Relaxed structures from a DFT study of the reaction (O)2Zr(NMe2)2* + H2O → (O)2Zr(NMe2)(OH)* + HNMe2 (co-reactant's ligand exchange; following O-H* + Zr(NMe2)4 → O-Zr(NMe2)3* + HNMe2 and then O-H* + O-Zr(NMe2)3* → (O)2Zr(NMe2)2* + HNMe2; the grafted Zr is bonded to four O of the surface) on hydroxylated monoclinic ZrO2(-111), with 4.5 bridging OH per nm²

They can include metastable forms and reference structures, such as a clean host or a free molecule. Learned potentials proposed many of the starting structures, and made any amorphous part.

A slab (C4H24N2O79Zr37), relaxed in r2SCAN+rVV10 with the first 45 atoms held:
146
Lattice="11.9703 0 0 -4.9808 11.1149 0 0 0 27.5" pbc="T T F"
H 0.136 2.003 6.001
H 6.455 5.707 6.001
H 0.808 9.414 6
H 7.439 2.71 6.131
H 1.79 6.416 6.131
H -3.862 10.115 6.135
O -0.314 2.757 6.399
O 6.005 6.461 6.4
O 0.357 10.167 6.4
O 7.946 3.331 6.665
O 2.297 7.037 6.664
O -3.355 10.739 6.665
O 10.665 0.424 7.316
O 5.014 4.129 7.315
O -0.636 7.834 7.316
O 4.15 0.677 7.63
O 8.146 0.699 7.563
Zr 9.684 2.355 7.648
O -1.501 4.382 7.631
O 2.496 4.404 7.561
Zr 4.033 6.059 7.648
O -3.154 8.109 7.562
O 4.819 8.087 7.63
Zr -1.617 9.764 7.648
Zr 3.741 2.632 8.046
Zr -1.91 6.337 8.046
Zr 4.411 10.042 8.046
Zr 6.226 0.108 8.101
Zr 0.575 3.813 8.1
Zr 6.894 7.518 8.101
O 1.75 2.014 8.175
O 8.07 5.719 8.178
O 2.42 9.424 8.178
Zr 0.501 0.4 8.405
Zr 6.821 4.106 8.405
Zr 1.17 7.811 8.405
O 5.89 2.14 8.743
O 0.24 5.845 8.743
O 6.559 9.55 8.743
O -0.659 2.231 9.026
O 5.661 5.936 9.027
O 0.01 9.641 9.027
O 8.57 3.07 9.241
O 2.919 6.775 9.241
O -2.731 10.48 9.24
O 3.796 2.984 9.995
O -1.847 6.72 9.98
O 4.47 10.436 9.983
O 6.686 0.204 10.329
O 1.034 3.896 10.317
O 7.343 7.592 10.316
O 0.246 0.323 10.543
O 6.567 4.008 10.543
O 0.909 7.726 10.548
Zr 5.556 2.026 10.84
Zr -0.084 5.742 10.849
Zr 6.202 9.457 10.881
O -1.408 4.18 11.007
O 4.914 7.866 11.032
O 4.248 0.467 11.064
Zr -0.268 2.332 11.165
Zr 8.638 3.569 11.249
Zr 6.034 6.035 11.161
Zr 0.401 9.757 11.188
Zr 2.966 7.252 11.253
Zr -2.679 10.962 11.274
O 9.741 1.75 11.445
O 4.077 5.423 11.381
O -1.557 9.139 11.432
Zr -2.881 7.564 11.548
Zr 8.485 0.125 11.603
Zr 2.776 3.862 11.59
O 1.796 1.861 11.885
O 8.094 5.568 11.882
O 2.471 9.283 11.869
O 7.309 1.99 12.13
O 1.641 5.694 12.105
O -3.996 9.406 12.067
O -1.124 6.597 12.44
O 4.591 2.933 12.455
O 5.21 10.316 12.457
O -0.223 2.859 13.161
O 6.051 6.422 13.194
O 0.466 10.193 13.209
O 3.312 7.325 13.385
O 8.955 3.683 13.458
O -2.361 11.043 13.507
O -3.245 7.461 13.635
O 8.155 0.051 13.732
O 2.436 3.762 13.674
Zr 1.498 1.783 14.034
Zr 7.798 5.497 14.034
Zr 2.182 9.16 14.008
O 0.214 0.174 14.231
Zr 7.724 2.055 14.196
Zr -3.634 9.448 14.243
Zr 2.103 5.783 14.324
O 0.9 7.59 14.251
Zr 4.584 3.263 14.407
Zr -1.103 7.053 14.371
O 6.633 3.856 14.5
O 6.386 8.833 14.611
Zr 5.213 10.649 14.6
Zr -1.266 3.719 14.741
O 5.845 1.475 14.812
O 4.17 5.206 14.81
O 0.153 5.253 14.823
Zr 4.934 7.237 14.779
O -1.604 8.971 14.882
Zr -0.625 11.01 14.862
O 9.626 1.747 15.118
O 3.313 1.777 15.086
O -2.37 5.536 15.106
O 3.93 9.103 15.127
O 0.387 2.54 15.663
O 1.144 9.932 15.736
O 6.703 6.362 15.764
O 2.948 6.813 16.032
H 7.211 7.012 16.263
H 2.502 7.58 16.408
O -3.675 9.762 16.447
H 1.632 10.434 16.395
O 5.762 10.873 16.605
H -4.53 10.17 16.732
H -2.857 10.263 16.768
O -1.304 10.849 16.827
Zr 11.241 1.592 16.987
H 8.197 2.803 16.955
N 10.18 3.522 17.111
H 8.324 4.569 17.097
H -0.908 10.071 17.236
C 8.758 3.617 17.427
H -0.004 4.537 17.599
H -1.451 5.555 17.602
C -1.065 4.557 17.854
H 1.687 3.052 18.119
H 8.587 3.535 18.509
N 0.537 1.35 18.584
H 2.612 1.684 18.739
C 1.665 2.231 18.839
H -1.166 4.422 18.939
H 6.729 10.632 19.234
H -3.48 10.77 19.397
C 0.552 0.206 19.476
H 1.623 2.662 19.85
H 0.439 0.511 20.526

A slab (C4H24N2O79Zr37), relaxed in r2SCAN+rVV10 with the first 45 atoms held:
146
Lattice="11.9703 0 0 -4.9808 11.1149 0 0 0 27.5" pbc="T T F"
H 0.136 2.003 6.001
H 6.455 5.707 6.001
H 0.808 9.414 6
H 7.439 2.71 6.131
H 1.79 6.416 6.131
H -3.862 10.115 6.135
O -0.314 2.757 6.399
O 6.005 6.461 6.4
O 0.357 10.167 6.4
O 7.946 3.331 6.665
O 2.297 7.037 6.664
O -3.355 10.739 6.665
O 10.665 0.424 7.316
O 5.014 4.129 7.315
O -0.636 7.834 7.316
O 4.15 0.677 7.63
O 8.146 0.699 7.563
Zr 9.684 2.355 7.648
O -1.501 4.382 7.631
O 2.496 4.404 7.561
Zr 4.033 6.059 7.648
O -3.154 8.109 7.562
O 4.819 8.087 7.63
Zr -1.617 9.764 7.648
Zr 3.741 2.632 8.046
Zr -1.91 6.337 8.046
Zr 4.411 10.042 8.046
Zr 6.226 0.108 8.101
Zr 0.575 3.813 8.1
Zr 6.894 7.518 8.101
O 1.75 2.014 8.175
O 8.07 5.719 8.178
O 2.42 9.424 8.178
Zr 0.501 0.4 8.405
Zr 6.821 4.106 8.405
Zr 1.17 7.811 8.405
O 5.89 2.14 8.743
O 0.24 5.845 8.743
O 6.559 9.55 8.743
O -0.659 2.231 9.026
O 5.661 5.936 9.027
O 0.01 9.641 9.027
O 8.57 3.07 9.241
O 2.919 6.775 9.241
O -2.731 10.48 9.24
O 3.803 2.991 9.985
O -1.865 6.715 9.991
O 4.463 10.409 9.998
O 6.692 0.191 10.328
O 1.028 3.904 10.301
O 7.349 7.603 10.339
O 0.241 0.31 10.542
O 0.909 7.725 10.542
O 6.573 4.009 10.551
Zr 5.574 2.018 10.845
Zr -0.097 5.737 10.838
Zr 6.21 9.455 10.894
O -1.411 4.178 11.037
O 4.248 0.468 11.06
Zr -0.265 2.333 11.145
O 4.918 7.867 11.064
Zr 6.041 6.034 11.17
Zr 0.389 9.751 11.161
Zr 8.625 3.549 11.28
Zr 2.967 7.244 11.251
Zr -2.69 10.96 11.255
O 9.741 1.738 11.417
O 4.081 5.429 11.377
O -1.575 9.139 11.404
Zr 8.486 0.137 11.617
Zr 2.777 3.86 11.567
Zr -2.892 7.572 11.601
O 1.802 1.87 11.845
O 8.096 5.567 11.91
O 2.453 9.271 11.891
O 7.312 1.967 12.149
O 1.637 5.693 12.101
O -4.011 9.415 12.147
O 4.59 2.951 12.422
O -1.109 6.618 12.437
O 5.254 10.341 12.487
O -0.21 2.799 13.131
O 6.06 6.407 13.216
O 0.419 10.162 13.186
O 3.285 7.308 13.388
O -2.435 11.062 13.429
O 8.915 3.665 13.477
O 8.145 0.006 13.734
O 2.452 3.741 13.653
O -3.249 7.445 13.706
Zr 1.5 1.823 14.028
Zr 2.153 9.15 13.992
Zr 7.807 5.456 14.068
Zr 7.725 1.992 14.321
Zr 2.137 5.765 14.322
Zr 4.599 3.215 14.374
Zr -1.083 6.974 14.368
O 0.939 7.595 14.445
Zr -3.567 9.488 14.368
O 5.736 1.386 14.594
O 6.639 3.788 14.597
Zr 5.181 10.581 14.62
O 0.212 0.223 14.71
Zr -1.24 3.681 14.736
O 0.172 5.236 14.723
O -1.488 8.917 14.732
Zr -0.736 10.968 14.748
O 4.192 5.179 14.758
Zr 4.944 7.185 14.799
O 6.447 8.845 14.76
O 9.799 1.75 14.945
O 3.309 1.766 15.115
O -2.358 5.488 15.145
O 3.901 9.033 15.102
O 0.513 2.673 15.589
O 6.681 6.298 15.793
O 0.997 10.064 15.805
O 3.053 6.731 16.069
O -2.547 10.468 16.079
H 6.992 0.233 16.343
H 7.183 6.91 16.34
O 7.666 0.955 16.379
H 2.646 7.517 16.447
H 0.743 9.334 16.379
H 1.968 0.043 16.582
H 8.527 0.535 16.64
Zr -0.572 1.373 16.725
O 5.199 10.969 16.668
H 8.406 2.949 17.064
N -1.49 3.388 17.089
H 0.415 4.232 17.447
H 8.805 4.63 17.452
C 9.118 3.587 17.584
H -0.941 5.355 17.657
H 2.086 2.601 17.832
C -0.609 4.316 17.807
N 0.851 0.932 18.162
H 2.932 1.177 18.455
C 1.997 1.754 18.515
H 9.04 3.348 18.654
H 6.916 10.24 18.706
H -0.622 4.124 18.889
H -3.285 10.237 18.86
C -4.191 10.848 18.985
H 1.917 2.137 19.542
H -4.277 11.1 20.051

A slab (C4H24N2O79Zr37), relaxed in r2SCAN+rVV10 with the first 45 atoms held:
146
Lattice="11.9703 0 0 -4.9808 11.1149 0 0 0 27.5" pbc="T T F"
H 0.136 2.003 6.001
H 6.455 5.707 6.001
H 0.808 9.414 6
H 7.439 2.71 6.131
H 1.79 6.416 6.131
H -3.862 10.115 6.135
O -0.314 2.757 6.399
O 6.005 6.461 6.4
O 0.357 10.167 6.4
O 7.946 3.331 6.665
O 2.297 7.037 6.664
O -3.355 10.739 6.665
O 10.665 0.424 7.316
O 5.014 4.129 7.315
O -0.636 7.834 7.316
O 4.15 0.677 7.63
O 8.146 0.699 7.563
Zr 9.684 2.355 7.648
O -1.501 4.382 7.631
O 2.496 4.404 7.561
Zr 4.033 6.059 7.648
O -3.154 8.109 7.562
O 4.819 8.087 7.63
Zr -1.617 9.764 7.648
Zr 3.741 2.632 8.046
Zr -1.91 6.337 8.046
Zr 4.411 10.042 8.046
Zr 6.226 0.108 8.101
Zr 0.575 3.813 8.1
Zr 6.894 7.518 8.101
O 1.75 2.014 8.175
O 8.07 5.719 8.178
O 2.42 9.424 8.178
Zr 0.501 0.4 8.405
Zr 6.821 4.106 8.405
Zr 1.17 7.811 8.405
O 5.89 2.14 8.743
O 0.24 5.845 8.743
O 6.559 9.55 8.743
O -0.659 2.231 9.026
O 5.661 5.936 9.027
O 0.01 9.641 9.027
O 8.57 3.07 9.241
O 2.919 6.775 9.241
O -2.731 10.48 9.24
O 3.798 2.979 9.993
O -1.854 6.718 9.984
O 4.464 10.416 9.99
O 6.687 0.202 10.331
O 1.031 3.894 10.313
O 7.344 7.595 10.324
O 0.248 0.319 10.542
O 6.57 4.005 10.545
O 0.907 7.726 10.546
Zr 5.56 2.022 10.838
Zr -0.09 5.743 10.848
Zr 6.204 9.456 10.886
O -1.405 4.179 11.023
O 4.247 0.466 11.068
O 4.918 7.868 11.06
Zr -0.267 2.328 11.159
Zr 6.037 6.031 11.167
Zr 0.398 9.753 11.183
Zr 8.638 3.565 11.254
Zr 2.964 7.248 11.254
Zr -2.68 10.959 11.272
O 9.733 1.749 11.418
O 4.076 5.421 11.371
O -1.565 9.138 11.426
Zr 8.491 0.123 11.609
Zr 2.777 3.86 11.58
Zr -2.884 7.564 11.562
O 1.8 1.858 11.878
O 8.098 5.565 11.89
O 2.465 9.278 11.876
O 7.312 1.981 12.14
O 1.637 5.69 12.094
O -4.005 9.414 12.096
O 4.601 2.937 12.445
O -1.131 6.602 12.443
O 5.248 10.368 12.464
O -0.237 2.787 13.159
O 6.044 6.376 13.201
O 0.436 10.178 13.204
O 3.3 7.307 13.384
O 8.957 3.671 13.467
O -2.414 11.044 13.509
O 8.138 0.021 13.732
O 2.439 3.76 13.658
O -3.25 7.449 13.655
Zr 1.509 1.802 14.041
Zr 7.806 5.481 14.05
Zr 2.153 9.147 14.01
Zr 7.739 2.033 14.202
Zr 2.098 5.771 14.318
O 0.888 7.577 14.252
Zr -3.636 9.44 14.281
Zr 4.611 3.26 14.395
Zr -1.115 7.038 14.38
O 6.653 3.835 14.536
O 6.353 8.816 14.536
O 0.249 0.201 14.61
Zr 5.17 10.587 14.623
O 5.847 1.457 14.804
Zr -1.246 3.704 14.757
O 4.175 5.19 14.811
O 0.141 5.254 14.779
Zr 4.926 7.207 14.779
O -1.609 8.974 14.861
Zr -0.647 10.988 14.859
O 9.679 1.689 15.053
O 3.34 1.793 15.084
O -2.369 5.515 15.136
O 3.892 9.059 15.132
O 0.474 2.651 15.626
O 1.096 9.938 15.722
O 6.708 6.373 15.764
O 2.931 6.771 16.037
H 7.23 7.017 16.26
H 2.485 7.534 16.421
O -3.723 9.346 16.518
H 1.544 10.32 16.48
O 5.588 10.756 16.648
O -1.621 10.807 16.721
Zr -0.607 1.401 16.788
H 7.42 9.77 16.826
H -2.903 9.904 16.793
H 8.318 2.566 16.966
H 3.116 0.562 17.058
N 10.282 3.344 17.067
H 8.397 4.332 17.181
C 8.872 3.378 17.448
H 0.078 4.399 17.544
H -1.411 5.35 17.697
C -0.969 4.356 17.851
H 1.818 2.855 17.984
N 0.642 1.162 18.411
H 8.75 3.242 18.531
C 1.691 2.102 18.765
H 2.655 1.586 18.901
H -1.008 4.135 18.925
H 6.776 10.485 19.1
C 0.585 0.066 19.364
H -3.446 10.626 19.387
H 1.476 2.619 19.711
H 0.396 0.43 20.383

A slab (C4H22N2O78Zr37), relaxed in r2SCAN+rVV10 with the first 45 atoms held:
143
Lattice="11.9703 0 0 -4.9808 11.1149 0 0 0 27.5" pbc="T T F"
H 0.136 2.003 6.001
H 6.455 5.707 6.001
H 0.808 9.414 6
H 7.439 2.71 6.131
H 1.79 6.416 6.131
H -3.862 10.115 6.135
O -0.314 2.757 6.399
O 6.005 6.461 6.4
O 0.357 10.167 6.4
O 7.946 3.331 6.665
O 2.297 7.037 6.664
O -3.355 10.739 6.665
O 10.665 0.424 7.316
O 5.014 4.129 7.315
O -0.636 7.834 7.316
O 4.15 0.677 7.63
O 8.146 0.699 7.563
Zr 9.684 2.355 7.648
O -1.501 4.382 7.631
O 2.496 4.404 7.561
Zr 4.033 6.059 7.648
O -3.154 8.109 7.562
O 4.819 8.087 7.63
Zr -1.617 9.764 7.648
Zr 3.741 2.632 8.046
Zr -1.91 6.337 8.046
Zr 4.411 10.042 8.046
Zr 6.226 0.108 8.101
Zr 0.575 3.813 8.1
Zr 6.894 7.518 8.101
O 1.75 2.014 8.175
O 8.07 5.719 8.178
O 2.42 9.424 8.178
Zr 0.501 0.4 8.405
Zr 6.821 4.106 8.405
Zr 1.17 7.811 8.405
O 5.89 2.14 8.743
O 0.24 5.845 8.743
O 6.559 9.55 8.743
O -0.659 2.231 9.026
O 5.661 5.936 9.027
O 0.01 9.641 9.027
O 8.57 3.07 9.241
O 2.919 6.775 9.241
O -2.731 10.48 9.24
O 3.798 2.979 9.99
O -1.852 6.711 9.984
O 4.465 10.409 9.996
O 6.688 0.199 10.338
O 1.029 3.896 10.309
O 7.342 7.605 10.326
O 0.251 0.315 10.544
O 6.566 4.004 10.544
O 0.903 7.725 10.549
Zr 5.565 2.024 10.838
Zr -0.089 5.74 10.852
Zr 6.191 9.458 10.884
O -1.402 4.178 11.032
O 4.25 0.467 11.071
O 4.913 7.869 11.058
Zr -0.266 2.326 11.159
Zr 6.033 6.033 11.164
Zr 0.401 9.752 11.193
Zr 8.639 3.563 11.254
Zr 2.959 7.247 11.257
Zr -2.672 10.974 11.268
O 9.734 1.743 11.41
O 4.077 5.423 11.374
O -1.577 9.142 11.431
Zr 8.499 0.115 11.625
Zr 2.775 3.858 11.577
Zr -2.88 7.553 11.552
O 1.801 1.867 11.87
O 8.088 5.566 11.878
O 2.47 9.273 11.875
O 7.32 1.979 12.13
O 1.631 5.685 12.095
O -4.012 9.414 12.113
O 4.593 2.941 12.437
O -1.131 6.609 12.454
O 5.275 10.362 12.488
O -0.245 2.75 13.161
O 6.05 6.414 13.202
O 0.422 10.133 13.213
O 3.274 7.293 13.387
O 8.947 3.69 13.453
O -2.446 11.061 13.5
O -3.251 7.441 13.635
O 8.13 0.006 13.734
O 2.43 3.757 13.656
Zr 7.806 5.473 14.045
Zr 2.145 9.135 14.016
Zr 1.502 1.816 14.056
Zr 7.736 2.036 14.186
Zr -3.656 9.452 14.198
Zr 2.073 5.767 14.321
O 0.858 7.572 14.28
Zr 4.599 3.249 14.389
Zr -1.145 7.044 14.398
O 6.645 3.834 14.519
O 5.825 1.465 14.722
O 6.413 8.827 14.686
Zr 5.144 10.591 14.686
O 0.29 0.187 14.819
Zr -1.253 3.676 14.773
O 4.169 5.187 14.797
O 0.112 5.259 14.763
Zr 4.921 7.181 14.786
Zr -0.631 11.015 14.902
O 9.684 1.705 14.962
O -1.774 8.985 14.994
O 3.314 1.795 15.1
O 3.909 9.023 15.109
O -2.386 5.516 15.152
O 0.481 2.683 15.616
O 1.126 9.951 15.677
O 6.678 6.309 15.771
O 2.929 6.752 16.041
H 7.181 6.904 16.335
H 2.497 7.516 16.439
H 1.242 10.072 16.622
O 5.347 10.875 16.678
Zr -0.518 1.325 16.789
O -0.975 10.98 16.881
H 8.412 2.387 17.005
N 10.331 3.27 17.059
H 3.491 0.617 17.186
H 8.399 4.16 17.219
C 8.928 3.231 17.474
H 0.094 4.38 17.523
H -1.423 5.278 17.716
C -0.945 4.297 17.846
H 1.85 2.806 18.059
N 0.737 1.05 18.381
H 8.837 3.09 18.559
C 1.756 1.999 18.79
H 2.737 1.512 18.89
H -0.959 4.06 18.918
H 6.932 10.3 18.924
H -3.291 10.471 19.206
C -4.257 10.994 19.242
H 1.527 2.446 19.768
H 0.533 0.153 20.289

A slab (C2H17NO79Zr37), relaxed in r2SCAN+rVV10 with the first 45 atoms held:
136
Lattice="11.9703 0 0 -4.9808 11.1149 0 0 0 27.5" pbc="T T F"
H 0.136 2.003 6.001
H 6.455 5.707 6.001
H 0.808 9.414 6
H 7.439 2.71 6.131
H 1.79 6.416 6.131
H -3.862 10.115 6.135
O -0.314 2.757 6.399
O 6.005 6.461 6.4
O 0.357 10.167 6.4
O 7.946 3.331 6.665
O 2.297 7.037 6.664
O -3.355 10.739 6.665
O 10.665 0.424 7.316
O 5.014 4.129 7.315
O -0.636 7.834 7.316
O 4.15 0.677 7.63
O 8.146 0.699 7.563
Zr 9.684 2.355 7.648
O -1.501 4.382 7.631
O 2.496 4.404 7.561
Zr 4.033 6.059 7.648
O -3.154 8.109 7.562
O 4.819 8.087 7.63
Zr -1.617 9.764 7.648
Zr 3.741 2.632 8.046
Zr -1.91 6.337 8.046
Zr 4.411 10.042 8.046
Zr 6.226 0.108 8.101
Zr 0.575 3.813 8.1
Zr 6.894 7.518 8.101
O 1.75 2.014 8.175
O 8.07 5.719 8.178
O 2.42 9.424 8.178
Zr 0.501 0.4 8.405
Zr 6.821 4.106 8.405
Zr 1.17 7.811 8.405
O 5.89 2.14 8.743
O 0.24 5.845 8.743
O 6.559 9.55 8.743
O -0.659 2.231 9.026
O 5.661 5.936 9.027
O 0.01 9.641 9.027
O 8.57 3.07 9.241
O 2.919 6.775 9.241
O -2.731 10.48 9.24
O 3.799 3 9.993
O -1.852 6.72 9.984
O 4.469 10.437 9.987
O 6.695 0.2 10.326
O 1.033 3.901 10.313
O 7.346 7.6 10.325
O 0.239 0.322 10.544
O 6.57 4.012 10.547
O 0.912 7.727 10.547
Zr 5.559 2.023 10.837
Zr -0.085 5.741 10.842
Zr 6.207 9.457 10.89
O 4.246 0.471 11.014
O -1.407 4.176 11.011
O 4.907 7.866 11.015
Zr -0.268 2.335 11.168
Zr 6.034 6.042 11.159
Zr 0.393 9.76 11.164
Zr 8.636 3.569 11.254
Zr 2.967 7.251 11.26
Zr -2.687 10.975 11.26
O 4.083 5.424 11.398
O -1.553 9.142 11.419
O 9.743 1.746 11.46
Zr 8.49 0.117 11.612
Zr 2.774 3.857 11.591
Zr -2.882 7.58 11.57
O 1.783 1.881 11.874
O 8.093 5.577 11.888
O 2.445 9.285 11.897
O 7.308 1.985 12.131
O 1.642 5.687 12.108
O -3.992 9.413 12.092
O -1.121 6.59 12.435
O 4.582 2.91 12.457
O 5.192 10.277 12.465
O -0.21 2.861 13.176
O 6.066 6.479 13.193
O 0.447 10.266 13.19
O 3.317 7.328 13.385
O -2.328 11.08 13.391
O 8.959 3.689 13.451
O 2.444 3.747 13.69
O -3.228 7.483 13.667
O 8.157 0.056 13.755
Zr 1.498 1.781 14.047
Zr 7.809 5.514 14.031
Zr 2.171 9.174 14.021
O 0.202 0.175 14.161
Zr 7.709 2.06 14.198
Zr 2.121 5.78 14.324
O 0.921 7.594 14.253
Zr -3.599 9.52 14.292
Zr 4.593 3.254 14.404
Zr -1.079 7.019 14.361
O 6.627 3.868 14.46
Zr 5.226 10.652 14.628
Zr -1.273 3.709 14.742
O 5.845 1.475 14.846
O 0.172 5.238 14.826
O 4.185 5.209 14.793
Zr 4.944 7.236 14.782
O 6.463 8.863 14.754
O -1.49 8.953 14.782
Zr -0.703 10.95 14.775
O 3.337 1.756 15.109
O 9.606 1.793 15.139
O -2.363 5.526 15.103
O 3.933 9.092 15.104
O 0.365 2.456 15.7
O 6.693 6.331 15.769
O 1.034 9.967 15.759
O 2.972 6.804 16.034
O -2.702 10.567 16.008
H 7.183 6.994 16.265
H 1.556 10.581 16.287
H 2.527 7.562 16.429
H 1.885 0.19 16.485
O 5.621 10.935 16.602
H 8.118 2.983 16.896
Zr 11.124 1.612 17.031
N 10.14 3.561 17.103
H 8.358 4.724 17.115
C 8.726 3.735 17.41
H -1.316 5.557 17.595
H 0.026 4.401 17.666
C -1.039 4.53 17.871
H 8.538 3.617 18.486
O 0.068 1.54 18.767
H -1.197 4.412 18.949
H 0.321 0.964 19.486

A slab (C2H17NO79Zr37), relaxed in r2SCAN+rVV10 with the first 45 atoms held:
136
Lattice="11.9703 0 0 -4.9808 11.1149 0 0 0 27.5" pbc="T T F"
H 0.136 2.003 6.001
H 6.455 5.707 6.001
H 0.808 9.414 6
H 7.439 2.71 6.131
H 1.79 6.416 6.131
H -3.862 10.115 6.135
O -0.314 2.757 6.399
O 6.005 6.461 6.4
O 0.357 10.167 6.4
O 7.946 3.331 6.665
O 2.297 7.037 6.664
O -3.355 10.739 6.665
O 10.665 0.424 7.316
O 5.014 4.129 7.315
O -0.636 7.834 7.316
O 4.15 0.677 7.63
O 8.146 0.699 7.563
Zr 9.684 2.355 7.648
O -1.501 4.382 7.631
O 2.496 4.404 7.561
Zr 4.033 6.059 7.648
O -3.154 8.109 7.562
O 4.819 8.087 7.63
Zr -1.617 9.764 7.648
Zr 3.741 2.632 8.046
Zr -1.91 6.337 8.046
Zr 4.411 10.042 8.046
Zr 6.226 0.108 8.101
Zr 0.575 3.813 8.1
Zr 6.894 7.518 8.101
O 1.75 2.014 8.175
O 8.07 5.719 8.178
O 2.42 9.424 8.178
Zr 0.501 0.4 8.405
Zr 6.821 4.106 8.405
Zr 1.17 7.811 8.405
O 5.89 2.14 8.743
O 0.24 5.845 8.743
O 6.559 9.55 8.743
O -0.659 2.231 9.026
O 5.661 5.936 9.027
O 0.01 9.641 9.027
O 8.57 3.07 9.241
O 2.919 6.775 9.241
O -2.731 10.48 9.24
O 3.799 3.001 9.993
O -1.852 6.721 9.984
O 4.47 10.437 9.986
O 6.694 0.202 10.327
O 1.034 3.901 10.313
O 7.346 7.598 10.325
O 0.239 0.322 10.544
O 6.571 4.014 10.546
O 0.911 7.725 10.546
Zr 5.557 2.025 10.836
Zr -0.085 5.741 10.842
Zr 6.208 9.455 10.889
O 4.246 0.471 11.013
O -1.408 4.177 11.004
O 4.908 7.865 11.017
Zr -0.268 2.334 11.164
Zr 6.035 6.042 11.164
Zr 0.392 9.759 11.164
Zr 8.637 3.573 11.253
Zr 2.967 7.251 11.26
Zr -2.687 10.974 11.262
O 4.083 5.424 11.401
O -1.553 9.14 11.42
O 9.744 1.747 11.463
Zr 8.486 0.118 11.607
Zr 2.773 3.857 11.593
Zr -2.883 7.578 11.571
O 1.784 1.88 11.874
O 8.093 5.577 11.893
O 2.443 9.283 11.892
O 7.309 1.991 12.128
O 1.644 5.688 12.111
O -3.992 9.412 12.088
O -1.121 6.587 12.438
O 4.584 2.912 12.457
O 5.188 10.275 12.466
O -0.204 2.881 13.164
O 6.071 6.482 13.198
O 0.443 10.261 13.189
O 3.32 7.333 13.387
O -2.324 11.079 13.392
O 8.965 3.699 13.455
O 8.139 0.049 13.739
O 2.445 3.747 13.692
O -3.224 7.487 13.668
Zr 1.504 1.779 14.049
Zr 7.816 5.517 14.045
Zr 2.174 9.176 14.019
O 0.199 0.177 14.132
Zr 7.712 2.058 14.191
Zr 2.127 5.782 14.325
O 0.924 7.593 14.259
Zr -3.605 9.523 14.297
Zr 4.598 3.255 14.405
Zr -1.078 7.028 14.362
O 6.634 3.865 14.465
Zr 5.223 10.671 14.609
Zr -1.262 3.708 14.722
O 5.846 1.47 14.838
O 0.174 5.237 14.832
O 4.185 5.212 14.792
Zr 4.95 7.245 14.784
O 6.463 8.868 14.758
O -1.49 8.959 14.796
Zr -0.702 10.951 14.772
O 9.628 1.742 15.063
O 3.341 1.758 15.11
O -2.355 5.54 15.117
O 3.937 9.107 15.105
O 0.354 2.45 15.684
O 6.69 6.329 15.772
O 1.037 9.969 15.759
O 2.981 6.812 16.036
O -2.735 10.572 16.006
H 7.188 6.962 16.299
H 1.559 10.595 16.272
H 2.535 7.572 16.426
H 1.822 0.167 16.503
O 5.659 10.944 16.609
O 10.072 3.484 16.89
Zr 11.097 1.627 17.023
H -1.858 4.303 17.39
H 0.833 3.52 18.462
N 0.221 1.525 18.755
H 2.053 2.483 19.206
C 0.975 2.695 19.168
H 6.876 10.64 19.274
C 0.436 0.396 19.636
H 1.501 0.129 19.69
H 0.671 3.047 20.164
H 0.103 0.614 20.661
